Relaxed structures from a DFT study of CH2C adsorbed on Si/Ti-terminated Ti5Si3(0001)

They can include metastable forms and reference structures, such as a clean host or a free molecule. Learned potentials proposed many of the starting structures, and made any amorphous part.

A slab (C2H2Si36Ti54, net moment 0.7 μB), relaxed in rev-vdW-DF2 with the first 48 atoms held:
94
Lattice="12.894 0 0 -6.447 11.1665 0 0 0 25" pbc="T T F"
Si 6.447 0.807 6
Si 2.525 1.458 6
Si 10.369 1.458 6
Ti 0 1.858 6
Ti 4.838 2.793 6
Ti 8.056 2.793 6
Si 0 4.529 6
Si 3.922 5.18 6
Si 8.972 5.18 6
Ti 6.447 5.58 6
Ti -1.609 6.515 6
Ti 1.609 6.515 6
Si 6.447 8.251 6
Si -2.525 8.902 6
Si 2.525 8.902 6
Ti 0 9.303 6
Ti -4.838 10.237 6
Ti 4.838 10.237 6
Ti 4.298 0 7.276
Ti 8.596 0 7.276
Ti -2.149 3.722 7.276
Ti 2.149 3.722 7.276
Ti -4.298 7.444 7.276
Ti 4.298 7.444 7.276
Ti 1.609 0.929 8.552
Ti 11.285 0.929 8.552
Ti 6.447 1.864 8.552
Si 3.922 2.264 8.552
Si 8.972 2.264 8.552
Si 0 2.915 8.552
Ti 4.838 4.651 8.552
Ti 8.056 4.651 8.552
Ti 0 5.586 8.552
Si -2.525 5.987 8.552
Si 2.525 5.987 8.552
Si 6.447 6.637 8.552
Ti -1.609 8.373 8.552
Ti 1.609 8.373 8.552
Ti 6.447 9.308 8.552
Si -3.922 9.709 8.552
Si 3.922 9.709 8.552
Si 0 10.36 8.552
Ti 4.298 0 9.829
Ti 8.596 0 9.829
Ti -2.149 3.722 9.829
Ti 2.149 3.722 9.829
Ti -4.298 7.444 9.829
Ti 4.298 7.444 9.829
Ti 4.872 2.807 11.049
Ti 8.024 2.801 11.025
Ti 6.438 5.544 11.017
Si 6.449 0.761 11.111
Si 2.556 1.482 11.129
Si 10.322 1.484 11.139
Ti -0.011 1.834 11.085
Si -0.002 4.516 11.062
Si 3.888 5.196 11.133
Si 8.994 5.192 11.125
Ti -1.586 6.534 11.081
Ti 1.577 6.537 11.078
Si 6.446 8.193 11.14
Si -2.544 8.914 11.07
Si 2.546 8.916 11.073
Ti -0.001 9.261 11.08
Ti -4.866 10.243 11.086
Ti 4.868 10.253 11.089
Ti -2.075 3.766 12.539
Ti 2.07 3.752 12.527
Ti -4.234 7.474 12.54
Ti 4.239 7.468 12.541
Ti -2.156 11.113 12.529
Ti 2.138 11.113 12.543
Ti 1.562 0.901 13.46
Ti 11.306 0.91 13.491
Ti 6.457 1.961 13.461
Si 3.832 2.242 13.498
Si 9.054 2.239 13.488
Ti 4.929 4.544 13.518
Ti 0.008 5.565 13.467
Si 6.445 6.714 13.483
Ti -1.625 8.395 13.467
Ti 1.616 8.379 13.465
Ti 6.444 9.333 13.487
Ti 7.979 4.619 13.567
Si -0.002 2.86 13.747
Si -2.477 6.015 13.696
Si 2.496 5.997 13.681
Si -3.963 9.731 13.728
Si 3.954 9.729 13.721
Si -0.004 10.333 13.687
C 6.611 3.792 14.659
C 5.544 3.071 15.238
H 5.604 1.926 15.292
H 5.018 3.348 16.162

A slab (C2H2Si36Ti54, net moment 1.3 μB), relaxed in rev-vdW-DF2 with the first 48 atoms held:
94
Lattice="12.894 0 0 -6.447 11.1665 0 0 0 25" pbc="T T F"
Si 6.447 0.807 6
Si 2.525 1.458 6
Si 10.369 1.458 6
Ti 0 1.858 6
Ti 4.838 2.793 6
Ti 8.056 2.793 6
Si 0 4.529 6
Si 3.922 5.18 6
Si 8.972 5.18 6
Ti 6.447 5.58 6
Ti -1.609 6.515 6
Ti 1.609 6.515 6
Si 6.447 8.251 6
Si -2.525 8.902 6
Si 2.525 8.902 6
Ti 0 9.303 6
Ti -4.838 10.237 6
Ti 4.838 10.237 6
Ti 4.298 0 7.276
Ti 8.596 0 7.276
Ti -2.149 3.722 7.276
Ti 2.149 3.722 7.276
Ti -4.298 7.444 7.276
Ti 4.298 7.444 7.276
Ti 1.609 0.929 8.552
Ti 11.285 0.929 8.552
Ti 6.447 1.864 8.552
Si 3.922 2.264 8.552
Si 8.972 2.264 8.552
Si 0 2.915 8.552
Ti 4.838 4.651 8.552
Ti 8.056 4.651 8.552
Ti 0 5.586 8.552
Si -2.525 5.987 8.552
Si 2.525 5.987 8.552
Si 6.447 6.637 8.552
Ti -1.609 8.373 8.552
Ti 1.609 8.373 8.552
Ti 6.447 9.308 8.552
Si -3.922 9.709 8.552
Si 3.922 9.709 8.552
Si 0 10.36 8.552
Ti 4.298 0 9.829
Ti 8.596 0 9.829
Ti -2.149 3.722 9.829
Ti 2.149 3.722 9.829
Ti -4.298 7.444 9.829
Ti 4.298 7.444 9.829
Si 10.37 1.456 11.047
Ti -1.575 6.521 11.024
Ti 0.01 9.292 11.019
Si 6.449 0.772 11.116
Si 2.567 1.486 11.116
Ti 0.017 1.819 11.072
Ti 4.88 2.812 11.078
Ti 8.041 2.801 11.087
Si -0.004 4.482 11.079
Si 3.891 5.195 11.09
Si 9.014 5.198 11.138
Ti 6.451 5.54 11.072
Ti 1.559 6.546 11.095
Si 6.441 8.205 11.113
Si -2.534 8.908 11.146
Si 2.556 8.929 11.068
Ti -4.858 10.249 11.096
Ti 4.87 10.241 11.071
Ti 8.659 0.079 12.521
Ti 10.724 3.615 12.524
Ti -4.31 7.472 12.544
Ti -2.168 11.157 12.547
Ti 2.147 3.804 12.567
Ti 4.213 7.401 12.554
Ti 11.297 0.927 13.447
Ti 1.649 0.908 13.483
Ti 6.438 1.876 13.486
Ti 7.979 4.625 13.459
Ti 4.817 4.658 13.473
Ti -0.121 5.489 13.486
Si -2.61 5.908 13.511
Ti -1.254 8.14 13.469
Ti 1.684 8.511 13.478
Ti 6.489 9.289 13.478
Si 6.418 6.619 13.646
Si 4.007 9.741 13.649
Si 0.017 10.392 13.57
Si 3.936 2.286 13.65
Si 0.017 2.837 13.66
Si -3.915 9.706 13.704
Si 8.914 2.298 13.763
Si 2.336 6.077 13.799
C 0.778 7.094 14.583
C -0.375 6.792 15.333
H -1.012 7.627 15.711
H -0.515 5.898 15.967

A slab (C2H2Si36Ti54, net moment 1.6 μB), relaxed in rev-vdW-DF2 with the first 48 atoms held:
94
Lattice="12.894 0 0 -6.447 11.1665 0 0 0 25" pbc="T T F"
Si 6.447 0.807 6
Si 2.525 1.458 6
Si 10.369 1.458 6
Ti 0 1.858 6
Ti 4.838 2.793 6
Ti 8.056 2.793 6
Si 0 4.529 6
Si 3.922 5.18 6
Si 8.972 5.18 6
Ti 6.447 5.58 6
Ti -1.609 6.515 6
Ti 1.609 6.515 6
Si 6.447 8.251 6
Si -2.525 8.902 6
Si 2.525 8.902 6
Ti 0 9.303 6
Ti -4.838 10.237 6
Ti 4.838 10.237 6
Ti 4.298 0 7.276
Ti 8.596 0 7.276
Ti -2.149 3.722 7.276
Ti 2.149 3.722 7.276
Ti -4.298 7.444 7.276
Ti 4.298 7.444 7.276
Ti 1.609 0.929 8.552
Ti 11.285 0.929 8.552
Ti 6.447 1.864 8.552
Si 3.922 2.264 8.552
Si 8.972 2.264 8.552
Si 0 2.915 8.552
Ti 4.838 4.651 8.552
Ti 8.056 4.651 8.552
Ti 0 5.586 8.552
Si -2.525 5.987 8.552
Si 2.525 5.987 8.552
Si 6.447 6.637 8.552
Ti -1.609 8.373 8.552
Ti 1.609 8.373 8.552
Ti 6.447 9.308 8.552
Si -3.922 9.709 8.552
Si 3.922 9.709 8.552
Si 0 10.36 8.552
Ti 4.298 0 9.829
Ti 8.596 0 9.829
Ti -2.149 3.722 9.829
Ti 2.149 3.722 9.829
Ti -4.298 7.444 9.829
Ti 4.298 7.444 9.829
Ti -1.587 6.539 11.025
Ti 1.582 6.541 11.018
Ti -0.006 9.265 11.048
Si 6.452 0.767 11.13
Si 2.545 1.468 11.07
Si 10.358 1.466 11.063
Ti 0.004 1.829 11.081
Ti 4.857 2.815 11.088
Ti 8.041 2.814 11.083
Si 0 4.504 11.123
Si 3.872 5.21 11.14
Si 9.018 5.207 11.139
Ti 6.445 5.546 11.088
Si 6.449 8.225 11.074
Si -2.565 8.924 11.113
Si 2.554 8.923 11.131
Ti -4.874 10.259 11.079
Ti 4.873 10.254 11.08
Ti 4.256 0.035 12.529
Ti 8.664 0.05 12.527
Ti 10.748 3.638 12.538
Ti 2.143 3.652 12.54
Ti 4.346 7.485 12.542
Ti 8.557 7.48 12.543
Ti 1.637 0.931 13.468
Ti 11.263 0.932 13.467
Ti 6.447 1.919 13.46
Ti 4.86 4.642 13.488
Ti 8.03 4.641 13.491
Si -2.587 5.929 13.489
Si 2.594 5.948 13.485
Ti -1.524 8.318 13.463
Ti 1.473 8.35 13.519
Ti 6.451 9.299 13.466
Si 0.026 10.45 13.496
Ti 0.011 5.663 13.568
Si 3.963 2.289 13.73
Si 8.926 2.292 13.743
Si 0.002 2.858 13.697
Si 6.448 6.599 13.718
Si -3.939 9.725 13.685
Si 3.95 9.729 13.686
C -0.015 7.26 14.66
C -0.107 8.542 15.241
H -1.131 9.057 15.305
H 0.408 8.862 16.158

A slab (C2H2Si36Ti54, net moment 1.2 μB), relaxed in rev-vdW-DF2 with the first 48 atoms held:
94
Lattice="12.894 0 0 -6.447 11.1665 0 0 0 25" pbc="T T F"
Si 6.447 0.807 6
Si 2.525 1.458 6
Si 10.369 1.458 6
Ti 0 1.858 6
Ti 4.838 2.793 6
Ti 8.056 2.793 6
Si 0 4.529 6
Si 3.922 5.18 6
Si 8.972 5.18 6
Ti 6.447 5.58 6
Ti -1.609 6.515 6
Ti 1.609 6.515 6
Si 6.447 8.251 6
Si -2.525 8.902 6
Si 2.525 8.902 6
Ti 0 9.303 6
Ti -4.838 10.237 6
Ti 4.838 10.237 6
Ti 4.298 0 7.276
Ti 8.596 0 7.276
Ti -2.149 3.722 7.276
Ti 2.149 3.722 7.276
Ti -4.298 7.444 7.276
Ti 4.298 7.444 7.276
Ti 1.609 0.929 8.552
Ti 11.285 0.929 8.552
Ti 6.447 1.864 8.552
Si 3.922 2.264 8.552
Si 8.972 2.264 8.552
Si 0 2.915 8.552
Ti 4.838 4.651 8.552
Ti 8.056 4.651 8.552
Ti 0 5.586 8.552
Si -2.525 5.987 8.552
Si 2.525 5.987 8.552
Si 6.447 6.637 8.552
Ti -1.609 8.373 8.552
Ti 1.609 8.373 8.552
Ti 6.447 9.308 8.552
Si -3.922 9.709 8.552
Si 3.922 9.709 8.552
Si 0 10.36 8.552
Ti 4.298 0 9.829
Ti 8.596 0 9.829
Ti -2.149 3.722 9.829
Ti 2.149 3.722 9.829
Ti -4.298 7.444 9.829
Ti 4.298 7.444 9.829
Ti 4.842 2.807 11.019
Ti 8.034 2.821 11.024
Si 0.001 4.531 11.047
Si 6.447 0.797 11.146
Si 2.554 1.477 11.117
Si 10.331 1.485 11.138
Ti 0 1.841 11.088
Si 3.882 5.195 11.068
Si 9.015 5.2 11.08
Ti 6.445 5.521 11.097
Ti 1.59 6.542 11.069
Ti -1.584 6.55 11.071
Si 6.45 8.217 11.089
Si -2.571 8.925 11.118
Si 2.568 8.92 11.114
Ti 0 9.278 11.097
Ti -4.875 10.264 11.075
Ti 4.871 10.262 11.071
Ti 2.047 3.736 12.521
Ti -2.044 3.756 12.524
Ti 2.13 11.143 12.544
Ti -2.128 11.157 12.547
Ti 4.381 7.394 12.555
Ti 8.523 7.402 12.568
Ti -0.005 5.602 13.447
Ti 1.605 0.915 13.487
Ti 11.345 0.877 13.459
Si 9.083 2.231 13.511
Ti 6.472 2.29 13.469
Ti 4.682 4.649 13.478
Ti 8.201 4.596 13.488
Ti -1.609 8.417 13.483
Ti 1.606 8.419 13.479
Ti 6.452 9.291 13.471
Si 3.886 2.264 13.572
Si 2.455 6.043 13.645
Si -3.945 9.71 13.646
Si 3.952 9.694 13.644
Si -2.466 6.04 13.657
Si -0.001 10.366 13.707
Si 0.001 2.848 13.765
Si 6.463 6.43 13.803
C 6.36 4.573 14.586
C 7.199 3.725 15.335
H 6.795 2.756 15.712
H 8.041 4.052 15.971
